Relaxed structures from a DFT study of an O vacancy near the interface of Al2O3 on Al0.25Ga0.75N(0001)

They can include metastable forms and reference structures, such as a clean host or a free molecule. Learned potentials proposed many of the starting structures, and made any amorphous part.

A periodic cell (Al71Ga56H4N75O78, charge +2), relaxed in HSE06:
284
Lattice="11.4785 0 0 -0.4415 11.47 0 -0.3357 -0.4538 23.5157" pbc="T T T"
N 7.837 5.475 0.037
N 2.56 3.991 0.091
N 10.969 4.784 0.123
N 4.731 6.265 0.126
N 0.801 10.092 0.063
N 0.367 1.678 0.202
N 8.736 2.395 0.163
N 5.623 3.178 0.17
N 6.92 8.593 0.19
N 3.96 9.342 0.228
N 6.54 0.167 0.328
N 1.749 7.077 0.263
N 10.049 7.841 0.331
N 9.113 10.918 0.329
Ga 2.185 2.178 0.736
Ga 2.568 10.63 0.75
Al 5.175 1.426 0.79
Ga 10.497 2.994 0.771
Ga 7.419 3.72 0.775
Ga 4.313 4.487 0.807
Ga 1.243 5.254 0.806
Ga 9.589 6.003 0.813
Ga 6.542 6.766 0.774
Al 3.504 7.575 0.815
Ga 10.955 11.336 0.818
Al 8.291 0.712 0.902
Ga 0.368 8.35 0.859
Ga 8.672 9.091 0.911
Al 5.669 9.836 0.872
N 5.174 1.39 2.697
N 2.162 2.171 2.698
N 10.523 2.967 2.712
N 7.415 3.728 2.722
N 4.321 4.495 2.735
N 1.251 5.299 2.749
N 6.527 6.792 2.719
N 3.414 7.556 2.703
N 5.664 9.89 2.749
N 2.558 10.672 2.705
N 8.245 0.683 2.771
N 9.615 6.01 2.755
N 0.403 8.305 2.79
N 8.729 9.087 2.818
N 10.952 11.37 2.752
Ga 5.644 3.195 3.342
Ga 3.871 9.364 3.345
Al 6.51 0.176 3.359
Al 3.442 0.927 3.353
Ga 0.372 1.694 3.365
Ga 8.751 2.467 3.382
Ga 2.552 3.975 3.361
Ga 10.958 4.746 3.385
Ga 7.84 5.513 3.379
Ga 4.759 6.292 3.365
Al 1.696 7.044 3.369
Ga 10.077 7.806 3.386
Ga 6.956 8.576 3.409
Ga 0.816 10.115 3.398
Ga 9.169 10.886 3.405
N 6.527 0.179 5.25
N 3.409 0.898 5.26
N 0.32 1.723 5.315
N 8.79 2.477 5.326
N 5.65 3.216 5.286
N 2.551 3.977 5.302
N 10.935 4.709 5.338
N 7.817 5.548 5.319
N 4.801 6.317 5.311
N 1.676 7.035 5.266
N 10.043 7.837 5.33
N 3.844 9.386 5.291
N 0.833 10.128 5.338
N 9.179 10.839 5.349
N 6.992 8.56 5.354
Ga 8.292 0.679 5.935
Ga 5.181 1.43 5.91
Ga 7.421 3.735 5.928
Ga 4.326 4.509 5.9
Ga 9.613 6.028 5.926
Al 6.535 6.808 5.919
Ga 3.434 7.585 5.92
Ga 0.357 8.327 5.934
Al 8.741 9.084 5.931
Ga 5.635 9.867 5.918
Al 2.558 10.631 5.927
Ga -0.081 -0.081 5.963
Ga 2.103 2.193 5.954
Al 10.512 2.96 5.953
Ga 1.23 5.258 5.952
N 4.277 4.5 7.837
N 6.538 6.808 7.803
N 8.759 9.1 7.824
N 2.576 10.612 7.825
N -0.048 -0.047 7.918
N 8.29 0.71 7.889
N 5.167 1.452 7.857
N 2.067 2.232 7.927
N 10.504 2.909 7.862
N 7.441 3.704 7.875
N 1.258 5.231 7.926
N 9.623 6.015 7.863
N 3.439 7.627 7.871
N 0.357 8.319 7.882
N 5.591 9.879 7.864
Ga 5.633 3.24 8.447
Ga 4.763 6.302 8.418
Ga 6.968 8.62 8.433
Ga 6.506 0.197 8.502
Ga 3.405 0.925 8.51
Al 0.337 1.694 8.537
Al 8.752 2.454 8.462
Al 2.578 3.976 8.479
Ga 10.913 4.723 8.5
Ga 7.847 5.526 8.469
Ga 1.686 7.057 8.505
Ga 10.066 7.796 8.498
Al 3.862 9.383 8.471
Ga 0.82 10.098 8.529
Ga 9.202 10.889 8.489
N 8.774 2.479 10.349
N 4.771 6.284 10.34
N 5.607 3.279 10.387
N 2.654 3.989 10.393
N 7.815 5.54 10.419
N 10.068 7.763 10.448
N 6.946 8.699 10.368
N 3.858 9.422 10.372
N 9.223 10.889 10.434
N 6.465 0.214 10.467
N 3.378 0.901 10.484
N 0.309 1.692 10.49
N 10.878 4.706 10.471
N 1.698 7.034 10.484
N 0.862 10.053 10.497
Ga 7.405 3.723 10.926
Ga 1.234 5.206 10.882
Ga 6.509 6.87 10.95
Ga 8.29 0.689 11.047
Ga 5.131 1.524 11.034
Ga 2.093 2.236 11.048
Al 10.459 2.941 11.023
Al 4.383 4.569 10.989
Ga 3.499 7.604 10.967
Ga 8.755 9.114 10.976
Al 5.605 9.911 10.97
Ga 0.345 8.266 11.129
Al 2.56 10.615 11.112
Ga -0.053 -0.173 11.154
Ga 9.541 6.015 11.16
H 8.344 0.707 12.585
O 1.128 4.991 12.719
O 6.605 7.335 12.723
O 5.36 9.894 12.716
O 7.331 3.388 12.778
O 4.719 4.765 12.767
O 3.878 7.487 12.776
O 9.077 8.971 12.804
O 4.747 2.05 12.868
O 10.409 2.991 12.859
O 2.609 10.835 12.926
O 1.89 2.429 12.984
O 8.996 6.11 13.011
O 0.231 7.898 13.047
O -0.226 10.739 12.963
Al 8.167 7.663 13.532
Al 5.691 3.416 13.643
Al 0.531 3.532 13.622
Al 8.776 2.881 13.726
Al 5.331 8.281 13.676
Al 3.983 6.048 13.795
Al 0.824 6.385 13.763
Al 4.199 10.713 13.793
Al 10.586 9.239 13.89
Al 3.334 2.187 13.99
Al 1.13 11.194 14.177
O 8.638 1.311 14.588
O -0.371 5.437 14.639
O 2.395 6.173 14.641
O 6.956 8.556 14.745
O 5.519 0.408 14.799
Al 9.328 5.721 14.787
O 4.146 3.549 14.897
O 5.094 6.773 14.926
O 4.253 9.309 14.852
O 0.357 0.827 14.99
O 9.524 7.599 14.989
O 3.047 0.77 15.058
O 9.024 3.969 15.06
O 0.743 9.7 15.125
O 9.464 10.192 15.079
Al 10.094 0.445 15.205
O 6.645 2.957 15.157
Al 7.02 1.105 15.419
O 0.8 3.363 15.369
O 7.48 5.827 15.658
Al 7.999 9.545 15.81
Al 6.496 7.261 16.007
Al 7.54 4.124 16.224
Al 4.508 0.743 16.321
Al -0.117 4.747 16.317
Al 0.424 1.93 16.444
Al 2.359 6.346 16.4
O 7.275 11.025 16.369
Al 3.999 9.032 16.527
Al 4.399 3.87 16.631
O 10.221 1.295 16.728
O 2.487 8.101 16.709
O 9.771 5.724 16.831
Al 0.967 9.123 16.756
Al 9.611 7.501 16.869
O 6.132 1.31 17.029
O 0.801 6.048 16.966
O 7.964 8.207 16.989
O 3.864 2.281 17.207
O 5.279 7.961 17.221
O 3.309 5.138 17.306
O 10.794 8.771 17.291
O 3.902 10.667 17.282
O -0.217 3.383 17.537
O 5.924 4.325 17.475
O 8.515 3.735 17.712
Al 7.163 0.262 17.903
O 1.371 1.183 17.857
Al 9.591 2.373 17.957
O 1.542 9.782 18.362
Al 2.778 2.01 18.485
Al 9.163 5.292 18.535
O 8.459 1.107 18.655
O 9.736 7.158 18.881
Al 5.03 7.646 18.94
Al 10.22 9.147 18.982
Al 1.436 -0.179 19.13
O 2.112 3.525 19.133
O 5.863 10.7 19.059
Al 6.078 4.87 19.152
Al 2.861 5.242 19.167
O 8.636 10.015 19.207
Al 4.035 10.595 19.177
O -0.692 10.875 19.202
Al 0.23 3.385 19.331
O 4.646 5.949 19.321
O 3.707 8.756 19.265
O 3.264 0.551 19.422
O 1.679 6.58 19.383
O 10.563 2.036 19.469
O 10.684 4.871 19.473
Al 1.921 8.378 19.538
Al 9.803 0.366 19.565
O 7.688 5.247 19.628
Al -0.178 6.596 19.711
Al 7.066 9.607 19.724
O 6.477 8.002 19.799
O 0.108 8.437 19.976
O 1.56 -0.327 21.028
O 3.061 5.001 21.068
O 3.956 10.569 21.132
O 6.719 2.013 21.22
O 0.591 3.536 21.187
O 5.774 4.56 21.189
O 9.269 0.519 21.291
O 2.042 8.613 21.346
O 3.606 2.27 21.376
Al 3.187 0.405 21.529
O 8.971 3.749 21.473
O 10.797 6.274 21.461
O 7.196 9.685 21.493
Al 7.664 5.046 21.554
O 8 6.854 21.64
O 4.81 7.559 21.574
O 9.995 9.192 21.62
Al 0.456 9.522 21.645
Al 2.293 3.545 21.733
Al 10.628 4.455 21.747
Al 8.352 2.029 21.789
Al 5.327 2.779 21.829
Al 4.456 5.806 21.767
Al 6.612 8.003 21.777
Al 3.667 8.95 21.881
Al 9.622 7.461 22.028
Al 8.721 10.386 22.03
H 0.023 1.196 22.699
H 6.232 -0.311 22.821
H 1.363 6.653 22.761
N 3.171 0.457 23.504

A periodic cell (Al71Ga56H4N75O78, charge +2), relaxed in HSE06:
284
Lattice="11.4785 0 0 -0.4415 11.47 0 -0.3357 -0.4538 23.5157" pbc="T T T"
N 3.516 0.934 0.011
N 2.558 4.027 0.073
N 10.976 4.811 0.149
N 7.855 5.498 0.106
N 0.811 10.121 0.081
N 0.374 1.705 0.217
N 8.742 2.409 0.209
N 5.617 3.187 0.244
N 4.709 6.307 0.235
N 6.922 8.603 0.214
N 3.955 9.366 0.242
N 1.746 7.111 0.285
N 6.545 0.181 0.358
N 10.049 7.859 0.355
N 9.125 10.941 0.35
Ga 2.196 2.214 0.729
Al 5.184 1.443 0.819
Ga 10.5 3.019 0.787
Ga 7.418 3.743 0.806
Ga 4.309 4.505 0.836
Ga 1.251 5.28 0.809
Ga 9.586 6.02 0.84
Ga 6.55 6.777 0.81
Ga 2.576 10.657 0.761
Ga 10.965 11.362 0.831
Al 8.296 0.727 0.924
Al 3.494 7.611 0.859
Ga 0.365 8.377 0.869
Ga 8.671 9.112 0.923
Al 5.671 9.851 0.881
N 5.182 1.4 2.729
N 2.172 2.194 2.703
N 10.533 2.988 2.732
N 3.411 7.588 2.744
N 2.564 10.693 2.723
N 8.254 0.697 2.796
N 7.423 3.744 2.761
N 4.323 4.512 2.769
N 1.26 5.322 2.76
N 9.626 6.032 2.786
N 6.534 6.813 2.76
N 0.406 8.328 2.805
N 8.734 9.107 2.835
N 5.67 9.906 2.764
N 10.961 11.39 2.769
Al 6.518 0.188 3.373
Al 3.449 0.947 3.36
Ga 0.384 1.714 3.365
Ga 8.76 2.483 3.393
Ga 5.65 3.209 3.352
Ga 2.555 3.996 3.369
Ga 10.969 4.769 3.39
Ga 7.85 5.531 3.393
Ga 4.762 6.313 3.375
Al 1.696 7.066 3.381
Ga 10.083 7.827 3.395
Ga 6.962 8.597 3.423
Ga 3.879 9.391 3.361
Ga 0.825 10.134 3.406
Ga 9.179 10.902 3.412
N 6.539 0.187 5.268
N 3.42 0.912 5.271
N 0.334 1.737 5.321
N 8.802 2.487 5.344
N 5.659 3.229 5.304
N 2.558 3.995 5.313
N 10.946 4.728 5.348
N 7.83 5.566 5.337
N 4.809 6.336 5.328
N 1.681 7.054 5.279
N 10.053 7.857 5.344
N 3.858 9.406 5.31
N 7.003 8.58 5.374
N 0.846 10.143 5.352
N 9.191 10.852 5.361
Ga 8.303 0.687 5.938
Ga 5.196 1.439 5.909
Ga 2.117 2.209 5.945
Al 10.528 2.978 5.943
Ga 7.433 3.753 5.921
Ga 4.335 4.526 5.895
Ga 9.626 6.048 5.927
Al 6.546 6.826 5.921
Ga 3.441 7.604 5.92
Ga 0.364 8.344 5.939
Al 8.751 9.1 5.939
Ga 5.647 9.88 5.936
Al 2.571 10.645 5.931
Ga -0.072 -0.068 5.96
Ga 1.239 5.276 5.952
N 10.526 2.93 7.85
N 4.291 4.514 7.837
N 6.553 6.825 7.809
N 8.772 9.113 7.838
N 2.596 10.619 7.832
N -0.039 -0.038 7.921
N 8.304 0.712 7.9
N 5.191 1.453 7.864
N 2.088 2.243 7.92
N 7.459 3.723 7.874
N 1.271 5.248 7.929
N 9.64 6.037 7.871
N 3.446 7.642 7.873
N 0.367 8.331 7.893
N 5.606 9.885 7.892
Al 8.773 2.466 8.422
Ga 5.648 3.249 8.419
Ga 4.772 6.323 8.4
Ga 6.988 8.628 8.446
Ga 6.524 0.199 8.517
Ga 3.425 0.934 8.493
Al 0.356 1.709 8.502
Al 2.59 3.991 8.46
Ga 10.929 4.744 8.488
Ga 7.865 5.547 8.458
Ga 1.7 7.072 8.505
Ga 10.076 7.817 8.507
Al 3.875 9.386 8.486
Ga 0.837 10.111 8.514
Ga 9.215 10.892 8.499
N 8.805 2.489 10.298
N 4.779 6.302 10.317
N 0.335 1.71 10.443
N 5.631 3.282 10.361
N 2.665 4.002 10.377
N 7.84 5.561 10.42
N 6.974 8.69 10.389
N 3.873 9.412 10.396
N 6.493 0.205 10.51
N 3.403 0.906 10.466
N 10.893 4.726 10.466
N 1.706 7.044 10.491
N 10.082 7.789 10.469
N 0.884 10.069 10.481
N 9.236 10.885 10.464
Ga 7.441 3.732 10.847
Al 4.401 4.582 10.928
Ga 1.248 5.216 10.874
Ga 6.507 6.867 10.94
Ga 8.322 0.719 11.017
Ga 5.149 1.53 11.015
Ga 2.116 2.241 10.995
Al 10.485 2.95 10.965
Ga 3.507 7.588 11.009
Ga 8.763 9.112 11.036
Al 5.627 9.881 10.99
Ga -0.019 -0.133 11.101
Ga 0.367 8.289 11.104
Al 2.581 10.625 11.102
Ga 9.565 6.037 11.163
H 8.474 0.891 12.552
O 7.399 3.376 12.692
O 4.76 4.776 12.684
O 1.137 5.002 12.723
O 6.54 7.275 12.735
O 5.394 9.752 12.73
O 4.765 2.101 12.843
O 10.449 2.947 12.798
O 3.812 7.347 12.823
O 1.896 2.403 12.931
O 9.038 8.915 12.901
O -0.15 10.844 12.912
O 2.657 10.856 12.908
O 9.061 6.168 13.038
O 0.226 7.97 13.06
Al 5.756 3.479 13.461
Al 8.82 2.767 13.619
Al 0.554 3.493 13.556
Al 8.062 7.558 13.556
Al 0.783 6.416 13.743
Al 5.255 8.119 13.734
Al 4.22 10.594 13.743
Al 10.676 9.386 13.787
Al 3.349 2.268 13.941
Al 3.88 5.857 13.86
Al 1.625 -0.134 14.169
O 8.581 1.231 14.606
O 11.033 5.53 14.609
O 5.497 0.329 14.705
O 2.291 6.208 14.69
O 3.932 3.767 14.788
Al 9.246 5.596 14.791
O 4.243 9.228 14.836
O 7.012 8.308 14.931
O 0.362 0.922 14.997
O 3.055 0.89 15.038
O 6.512 2.935 14.996
O 9.025 3.817 14.981
O 4.997 6.625 14.974
O 9.605 10.284 14.958
O 0.876 9.85 15.112
Al 6.915 1.206 15.213
O 7.458 5.691 15.193
Al 10.111 0.506 15.254
O 0.786 3.438 15.3
O 9.412 7.766 15.395
Al 8.336 9.292 15.642
Al 7.452 4.09 16.062
Al 6.414 6.903 16.079
Al -0.14 4.75 16.249
Al 4.527 0.732 16.277
Al 2.25 6.483 16.425
Al 0.444 2.021 16.469
Al 4.213 3.949 16.525
Al 4.053 9.049 16.533
O 7.556 10.433 16.647
O 10.214 1.442 16.717
O 9.74 5.583 16.709
O 2.491 8.195 16.743
O 0.551 6.369 16.797
Al 1.092 9.359 16.766
O 6.291 1.111 16.86
Al 10.396 7.256 16.86
O 5.818 4.362 17.093
O 3.934 2.298 17.159
O 5.292 7.996 17.195
O 3.893 10.692 17.25
O 3.101 5.173 17.273
O -0.542 8.92 17.263
O -0.035 3.49 17.518
O 8.36 3.736 17.603
O 7.271 6.4 17.634
Al 7.279 0.036 17.787
O 1.414 1.231 17.849
Al 9.425 2.4 17.963
Al 8.887 5.466 18.384
O 1.61 9.88 18.429
Al 2.837 2.058 18.477
O 8.44 1.036 18.608
Al 6.293 5.249 18.564
O 9.824 7.221 18.662
Al 5.072 7.674 18.918
Al 10.257 9.217 18.926
O 5.855 10.708 19.053
Al 1.457 -0.098 19.175
O 2.181 3.548 19.194
Al 2.923 5.276 19.203
O 4.713 5.936 19.17
Al 4.029 10.607 19.19
O -0.682 10.954 19.177
Al 0.171 3.487 19.312
O 1.654 6.587 19.299
O 3.717 8.754 19.269
O 8.661 9.983 19.285
O 3.3 0.608 19.432
O 10.485 2.131 19.412
O 10.571 4.945 19.375
Al 1.919 8.394 19.536
Al 9.802 0.417 19.572
O 7.607 5.074 19.711
Al -0.221 6.596 19.706
Al 7.057 9.672 19.804
O 6.458 8.073 19.859
O 0.092 8.458 19.951
O 1.565 -0.283 21.049
O 3.067 5.096 21.086
O 3.938 10.574 21.139
O 0.563 3.629 21.151
O 9.285 0.55 21.3
O 6.7 2.007 21.315
O 2.025 8.618 21.345
O 3.605 2.31 21.418
O 10.765 6.296 21.445
O 8.958 3.746 21.541
O 5.733 4.602 21.53
Al 7.571 5.01 21.545
Al 3.21 0.45 21.551
O 7.989 6.851 21.639
O 4.798 7.553 21.609
O 7.2 9.719 21.561
Al 2.292 3.6 21.689
O 10.017 9.203 21.664
Al 0.456 9.547 21.661
Al 8.339 2.048 21.837
Al 10.583 4.481 21.776
Al 6.607 8.008 21.792
Al 5.331 2.848 21.891
Al 4.467 5.811 21.892
Al 3.658 8.949 21.887
Al 8.745 10.409 22.048
Al 9.598 7.471 22.055
H 0.023 1.218 22.714
H 6.242 -0.281 22.85
H 1.382 6.69 22.782

A periodic cell (Al71Ga56H4N75O78, charge +1, net moment 1 μB), relaxed in HSE06:
284
Lattice="11.4785 0 0 -0.4415 11.47 0 -0.3357 -0.4538 23.5157" pbc="T T T"
N 3.506 0.908 0.002
N 2.553 3.997 0.104
N 10.965 4.79 0.131
N 7.853 5.489 0.079
N 0.803 10.094 0.063
N 0.369 1.683 0.209
N 8.74 2.4 0.177
N 5.612 3.179 0.175
N 4.714 6.288 0.188
N 6.923 8.595 0.192
N 3.955 9.345 0.24
N 6.541 0.168 0.336
N 1.744 7.084 0.277
N 10.047 7.845 0.331
N 9.118 10.922 0.332
Ga 2.189 2.183 0.735
Al 5.177 1.435 0.787
Ga 10.495 3.002 0.774
Ga 7.407 3.729 0.769
Ga 4.314 4.49 0.813
Ga 1.239 5.257 0.808
Ga 9.585 6.006 0.822
Ga 6.543 6.767 0.785
Al 3.495 7.585 0.839
Ga 2.569 10.634 0.752
Ga 10.959 11.34 0.816
Al 8.293 0.717 0.902
Ga 0.362 8.354 0.858
Ga 8.671 9.093 0.907
Al 5.67 9.837 0.87
N 5.173 1.391 2.703
N 2.161 2.174 2.704
N 10.524 2.971 2.719
N 7.412 3.729 2.73
N 4.318 4.497 2.749
N 6.526 6.798 2.737
N 3.406 7.565 2.726
N 2.555 10.675 2.713
N 8.246 0.684 2.775
N 1.249 5.303 2.756
N 9.618 6.015 2.77
N 0.399 8.309 2.794
N 8.728 9.091 2.82
N 5.663 9.893 2.752
N 10.952 11.373 2.754
Ga 5.643 3.196 3.341
Ga 3.87 9.371 3.35
Al 6.509 0.179 3.358
Al 3.441 0.931 3.353
Ga 0.372 1.697 3.364
Ga 8.749 2.471 3.38
Ga 2.55 3.978 3.362
Ga 10.958 4.75 3.389
Ga 7.84 5.514 3.378
Ga 4.757 6.295 3.366
Al 1.69 7.048 3.375
Ga 10.075 7.81 3.389
Ga 6.956 8.58 3.411
Ga 0.815 10.118 3.399
Ga 9.169 10.888 3.402
N 6.526 0.179 5.252
N 3.407 0.899 5.263
N 0.319 1.723 5.317
N 8.79 2.477 5.328
N 5.649 3.217 5.29
N 2.548 3.978 5.306
N 10.934 4.709 5.344
N 7.816 5.549 5.323
N 4.799 6.319 5.316
N 1.671 7.037 5.272
N 10.041 7.84 5.335
N 3.842 9.39 5.298
N 0.831 10.129 5.342
N 6.992 8.564 5.358
N 9.178 10.84 5.35
Ga 8.291 0.679 5.934
Ga 5.179 1.43 5.908
Ga 7.421 3.736 5.925
Ga 4.324 4.51 5.898
Ga 9.612 6.03 5.926
Al 6.534 6.81 5.917
Ga 3.432 7.586 5.919
Ga 0.354 8.33 5.937
Al 8.74 9.086 5.933
Ga 5.635 9.869 5.918
Al 2.555 10.633 5.929
Ga -0.083 -0.08 5.965
Ga 2.101 2.194 5.954
Al 10.512 2.96 5.953
Ga 1.228 5.258 5.955
N 4.274 4.5 7.836
N 6.537 6.81 7.801
N 8.758 9.101 7.827
N 2.572 10.611 7.827
N -0.051 -0.048 7.92
N 8.289 0.708 7.888
N 5.164 1.449 7.856
N 2.064 2.231 7.928
N 10.505 2.908 7.862
N 7.442 3.704 7.874
N 1.257 5.231 7.928
N 9.624 6.015 7.864
N 3.437 7.627 7.87
N 0.355 8.319 7.884
N 5.589 9.878 7.864
Ga 5.631 3.239 8.441
Ga 4.761 6.302 8.415
Ga 6.966 8.621 8.436
Ga 6.505 0.195 8.501
Ga 3.401 0.924 8.511
Al 0.335 1.692 8.542
Al 8.753 2.452 8.458
Al 2.577 3.974 8.479
Ga 10.913 4.722 8.501
Ga 7.846 5.527 8.464
Ga 1.684 7.057 8.507
Ga 10.064 7.798 8.501
Al 3.86 9.382 8.47
Ga 0.816 10.098 8.534
Ga 9.201 10.888 8.496
N 8.777 2.475 10.341
N 4.77 6.282 10.335
N 5.606 3.276 10.378
N 2.654 3.985 10.391
N 7.815 5.541 10.412
N 10.068 7.766 10.447
N 6.943 8.699 10.37
N 3.856 9.418 10.368
N 9.219 10.886 10.441
N 6.463 0.209 10.463
N 3.373 0.896 10.481
N 0.307 1.685 10.493
N 10.879 4.703 10.471
N 1.697 7.032 10.481
N 0.857 10.05 10.5
Ga 7.408 3.723 10.91
Ga 1.235 5.204 10.884
Ga 6.507 6.868 10.95
Ga 8.286 0.69 11.047
Ga 5.129 1.519 11.025
Al 10.459 2.937 11.029
Al 4.384 4.566 10.983
Ga 3.498 7.601 10.968
Ga 8.751 9.111 10.989
Al 5.6 9.908 10.976
Ga 2.088 2.234 11.055
Ga 0.344 8.262 11.138
Al 2.557 10.608 11.11
Ga -0.057 -0.181 11.173
Ga 9.543 6.016 11.155
H 8.324 0.713 12.584
O 7.337 3.385 12.749
O 1.145 4.992 12.717
O 6.599 7.336 12.719
O 5.344 9.893 12.718
O 4.743 2.033 12.848
O 4.726 4.761 12.754
O 3.874 7.48 12.775
O 9.066 8.961 12.813
O 10.406 2.985 12.858
O 2.597 10.807 12.915
O 1.882 2.431 12.985
O 9.01 6.12 12.992
O 0.239 7.884 13.044
O -0.239 10.72 12.979
Al 8.154 7.65 13.542
Al 5.694 3.397 13.62
Al 0.517 3.55 13.638
Al 8.761 2.863 13.73
Al 5.326 8.281 13.683
Al 3.988 6.039 13.794
Al 0.835 6.379 13.772
Al 4.181 10.713 13.806
Al 10.571 9.195 13.926
Al 3.331 2.17 13.978
Al 1.128 11.164 14.182
O 8.664 1.285 14.586
O -0.366 5.397 14.611
O 2.404 6.166 14.648
O 6.961 8.559 14.744
O 5.534 0.398 14.794
Al 9.336 5.718 14.763
O 4.155 3.529 14.862
O 5.101 6.771 14.915
O 4.25 9.303 14.858
O 3.071 0.726 15.021
O 0.385 0.808 15.02
O 9.045 3.961 15.045
O 9.593 7.61 14.977
O 6.694 2.927 15.085
O 0.744 9.67 15.132
O 9.463 10.187 15.101
Al 10.119 0.437 15.221
Al 7.035 1.095 15.41
O 0.808 3.357 15.38
O 7.539 5.864 15.503
Al 7.993 9.542 15.827
Al 6.509 7.236 15.993
Al 7.53 4.155 16.157
Al 4.518 0.74 16.316
Al -0.135 4.748 16.321
Al 2.349 6.345 16.412
O 7.266 11.019 16.388
Al 0.448 1.931 16.472
Al 4.019 9.022 16.542
Al 4.381 3.877 16.596
O 10.239 1.296 16.739
O 2.503 8.096 16.721
O 9.745 5.71 16.834
Al 0.976 9.107 16.769
O 0.754 6.105 16.908
Al 9.637 7.489 16.873
O 6.138 1.334 17.012
O 7.98 8.175 16.97
O 3.839 2.273 17.148
O 5.957 4.471 17.205
O 5.305 7.95 17.216
O 3.276 5.116 17.295
O 10.798 8.775 17.306
O 3.923 10.664 17.283
O -0.217 3.396 17.542
O 8.483 3.726 17.676
Al 7.151 0.286 17.91
O 1.407 1.21 17.888
Al 9.582 2.384 17.951
O 1.557 9.779 18.369
Al 2.844 2.044 18.521
Al 9.093 5.277 18.552
O 8.462 1.111 18.655
O 9.725 7.15 18.885
Al 5.063 7.601 18.939
Al 5.976 4.619 19.02
Al 10.226 9.151 18.994
Al 1.456 -0.17 19.13
O 5.866 10.725 19.073
O 2.098 3.528 19.165
Al 2.926 5.212 19.203
O 8.642 10.021 19.216
Al 4.042 10.581 19.185
O -0.678 10.882 19.206
Al 0.227 3.391 19.34
O 4.669 5.923 19.309
O 3.73 8.734 19.256
O 3.292 0.546 19.43
O 1.685 6.549 19.366
O 10.556 2.045 19.466
O 10.641 4.861 19.479
Al 1.94 8.35 19.533
Al 9.811 0.375 19.564
O 7.57 5.18 19.599
Al -0.183 6.579 19.703
Al 7.066 9.633 19.74
O 6.479 8.032 19.815
O 0.118 8.423 19.97
O 1.573 -0.334 21.03
O 3.058 5.02 21.115
O 3.957 10.555 21.144
O 0.571 3.545 21.201
O 9.278 0.526 21.296
O 6.709 1.993 21.274
O 2.047 8.596 21.345
O 3.57 2.262 21.409
O 5.776 4.615 21.444
Al 3.196 0.408 21.533
O 8.945 3.76 21.483
Al 7.599 5.042 21.536
O 10.802 6.275 21.462
O 7.205 9.692 21.509
O 8 6.844 21.626
O 4.813 7.557 21.596
O 10.002 9.189 21.617
Al 0.467 9.514 21.637
Al 2.282 3.551 21.736
Al 10.604 4.461 21.747
Al 8.345 2.036 21.801
Al 5.315 2.827 21.798
Al 4.462 5.807 21.828
Al 6.614 8 21.765
Al 3.669 8.94 21.889
Al 9.618 7.453 22.022
Al 8.732 10.39 22.031
H 0.023 1.205 22.705
H 6.234 -0.299 22.828
H 1.371 6.657 22.775
